Relaxed point defects in V3GaC (Cmcm)

Each is one defect in a periodic cell, named by the atoms that it adds and removes. Nearby atoms may have rearranged, and its site needn't be the most stable one. Unless it was free, the lattice is the bulk crystal's, which may come from another functional.

Sb in place of one V atom (C16Ga16SbV47), relaxed in r2SCAN:
80
Lattice="5.9421 0 -7.9382 -5.9421 0 -7.9382 0 10.1712 0" pbc="T T T"
V 0.003 3.819 -15.609
Sb 0.003 0.293 -13.891
Ga -1.437 2.625 -13.891
Ga 1.444 2.625 -13.891
V -1.481 5.471 -13.891
Ga 0.003 7.503 -13.891
V 0.003 3.819 -12.172
V -1.475 8.821 -12.149
V 1.482 8.82 -12.149
C -2.944 0.005 -11.911
C 2.951 0.005 -11.911
C -1.488 5.098 -11.895
C 1.494 5.098 -11.895
C 0.003 10.125 -11.686
V -2.959 6.394 -11.598
V 2.965 6.394 -11.598
V -1.458 1.301 -11.521
V 1.465 1.302 -11.521
V 0.003 6.4 -11.55
Ga -2.968 2.6 -9.922
Ga 0.003 2.621 -9.884
Ga 2.974 2.601 -9.922
V -4.445 4.704 -9.936
V -1.49 4.705 -9.908
V 1.497 4.705 -9.908
Ga -1.508 7.655 -9.881
Ga 1.514 7.655 -9.881
V -2.968 9.781 -9.922
V 2.974 9.781 -9.922
V 0.003 9.693 -9.784
V -4.477 1.302 -8.323
V -1.494 1.299 -8.275
V 1.501 1.299 -8.275
V 4.484 1.302 -8.323
V 0.003 6.392 -8.262
V -2.978 6.394 -8.245
V 2.984 6.394 -8.245
C -2.991 0.005 -7.932
C 0.003 0.011 -7.878
C 2.998 0.005 -7.932
C -4.448 5.098 -7.948
C -1.482 5.088 -7.926
C 1.489 5.088 -7.926
C 4.454 5.098 -7.948
V -4.46 8.821 -7.694
V 4.467 8.821 -7.694
V -2.965 3.78 -7.61
V 0.003 3.788 -7.577
V 2.971 3.78 -7.61
V -1.51 8.88 -7.56
V 1.516 8.88 -7.56
V 0.003 0.439 -5.952
V -3.078 0.471 -5.953
V 3.085 0.471 -5.953
Ga -1.502 2.491 -5.953
Ga 1.508 2.491 -5.953
V -4.455 5.471 -5.952
V -1.493 5.496 -5.952
V 1.499 5.496 -5.952
Ga -3.001 7.581 -5.952
Ga 0.003 7.574 -5.953
Ga 3.008 7.581 -5.952
V -2.965 3.78 -4.295
V 0.003 3.788 -4.328
V 2.971 3.78 -4.295
V -1.51 8.88 -4.345
V 1.516 8.88 -4.344
C 0.003 0.011 -4.027
C -1.482 5.088 -3.979
C 1.488 5.088 -3.979
V -1.495 1.299 -3.63
V 1.501 1.299 -3.63
V 0.003 6.392 -3.643
V 0.003 9.693 -2.121
Ga 0.003 2.621 -2.021
V -1.49 4.705 -1.997
Ga -1.507 7.655 -2.024
Ga 1.514 7.655 -2.024
V 0.003 6.4 -0.355
C 0.003 10.125 -0.219

Sb in place of one Ga atom (C16Ga15SbV48), relaxed in r2SCAN:
80
Lattice="5.9421 0 -7.9382 -5.9421 0 -7.9382 0 10.1712 0" pbc="T T T"
C 0 0.026 -15.875
V 0 3.753 -15.537
V 0 0.455 -13.892
Sb 0 7.547 -13.892
V 0 3.753 -12.246
V -1.515 8.913 -12.214
V 1.515 8.913 -12.214
C 0 0.026 -11.909
C -1.494 5.06 -11.899
C 1.494 5.06 -11.899
V -1.487 1.32 -11.573
V 1.487 1.32 -11.573
V -2.974 6.38 -11.582
V 2.974 6.38 -11.582
V 0 6.329 -11.511
Ga -2.971 2.586 -9.923
Ga 0 2.592 -9.921
Ga 2.971 2.586 -9.923
V -1.487 4.675 -9.919
V 1.487 4.675 -9.919
Ga -4.451 7.684 -9.917
Ga -1.492 7.684 -9.928
Ga 1.492 7.684 -9.928
Ga 4.451 7.684 -9.917
V -2.971 9.785 -9.923
V 0 9.784 -9.924
V 2.971 9.785 -9.923
V -4.455 1.32 -8.273
V -1.48 1.316 -8.269
V 1.48 1.316 -8.269
V 4.455 1.32 -8.273
V -2.969 6.38 -8.263
V 0 6.399 -8.271
V 2.969 6.38 -8.263
C -2.954 0.025 -7.941
C 0 0.008 -7.94
C 2.954 0.025 -7.941
C -4.449 5.06 -7.946
C -1.48 5.088 -7.94
C 1.48 5.088 -7.94
C 4.449 5.06 -7.946
V -2.956 3.77 -7.618
V 0 3.781 -7.608
V 2.956 3.77 -7.618
V -4.427 8.913 -7.631
V -1.478 8.873 -7.623
V 1.478 8.873 -7.623
V 4.427 8.913 -7.631
V -2.964 0.402 -5.954
V 0 0.402 -5.954
V 2.964 0.402 -5.954
Ga -4.431 2.503 -5.954
Ga -1.477 2.497 -5.954
Ga 1.477 2.497 -5.954
Ga 4.431 2.503 -5.954
V -4.414 5.381 -5.954
V 4.414 5.381 -5.954
V -1.474 5.476 -5.954
V 1.474 5.476 -5.954
Ga -2.929 7.574 -5.954
Ga 0 7.587 -5.954
Ga 2.929 7.574 -5.954
V -2.956 3.77 -4.29
V 0 3.781 -4.299
V 2.956 3.77 -4.29
V -1.478 8.873 -4.285
V 1.478 8.873 -4.285
C -2.954 0.025 -3.966
C 0 0.008 -3.967
C 2.954 0.025 -3.966
C -1.48 5.088 -3.967
C 1.48 5.088 -3.967
V -1.48 1.316 -3.638
V 1.48 1.316 -3.638
V 0 6.399 -3.637
Ga 0 2.592 -1.987
V -1.487 4.675 -1.989
V 1.487 4.675 -1.989
V 0 9.784 -1.983
V 0 6.329 -0.396

Sb in place of one C atom (C15Ga16SbV48), relaxed in r2SCAN:
80
Lattice="5.9421 0 -7.9382 -5.9421 0 -7.9382 0 10.1712 0" pbc="T T T"
V 0.003 3.821 -15.419
V 0.003 0.328 -14.008
Ga 0.003 7.618 -13.952
V -1.469 5.517 -13.844
V 1.475 5.518 -13.843
Ga -1.422 2.521 -13.746
Ga 1.428 2.521 -13.746
V -1.495 8.82 -12.253
V 1.501 8.82 -12.253
V 0.003 3.861 -12.173
C 0.003 10.121 -12.005
C -1.468 5.122 -11.852
C 1.474 5.122 -11.851
C -2.946 10.161 -11.939
V -1.453 1.231 -11.562
V 1.459 1.231 -11.561
V -2.913 6.414 -11.627
V 2.919 6.414 -11.626
V 0.003 6.475 -11.564
Ga -2.883 2.628 -9.986
Ga 0.003 2.615 -9.952
Ga 2.889 2.628 -9.986
V 0.003 9.75 -9.97
V -1.456 4.735 -9.866
V 1.461 4.735 -9.866
Ga -1.501 7.688 -9.88
Ga 1.507 7.688 -9.88
V -3.021 9.824 -9.93
V 3.027 9.824 -9.93
V -4.408 4.699 -9.841
V 4.414 4.698 -9.841
Ga -4.175 7.5 -9.807
Ga 4.182 7.501 -9.809
V -1.432 1.369 -8.253
V 1.438 1.369 -8.253
V 0.003 6.366 -8.262
V -2.898 6.3 -8.177
V 2.904 6.3 -8.179
V -4.16 1.667 -8.116
V 4.167 1.666 -8.116
C 0.003 0.008 -8.007
C -2.927 0.061 -7.96
C 2.933 0.061 -7.96
C -1.441 5.029 -7.861
C 1.447 5.029 -7.861
C -4.436 5.08 -7.856
C 4.442 5.08 -7.856
V 0.003 3.712 -7.591
V -1.461 8.909 -7.599
V 1.468 8.909 -7.599
V -2.963 3.725 -7.521
V 2.969 3.725 -7.521
V -4.34 8.868 -7.536
V 4.347 8.869 -7.537
V -2.979 0.468 -5.971
V 0.003 0.457 -6.049
V 2.986 0.469 -5.971
Ga -2.946 7.531 -5.985
Ga 0.002 7.525 -5.978
Ga 2.954 7.531 -5.986
Ga -1.463 2.516 -5.854
Ga 1.469 2.515 -5.855
V -1.47 5.435 -5.889
V 1.476 5.436 -5.889
V -1.534 8.916 -4.479
V 1.54 8.917 -4.484
V -2.975 3.835 -4.278
V 2.981 3.835 -4.279
V 0.003 3.858 -4.237
C 0.003 0.012 -4.14
C -2.99 10.162 -4
C -1.51 5.115 -3.88
C 1.516 5.115 -3.88
V -1.463 1.243 -3.563
V 1.469 1.242 -3.564
V 0.003 6.385 -3.526
V 0.005 8.758 -2.735
Ga 0.004 2.719 -1.94
Sb 0.004 0.191 -0.978
V 0.003 6.376 -0.402
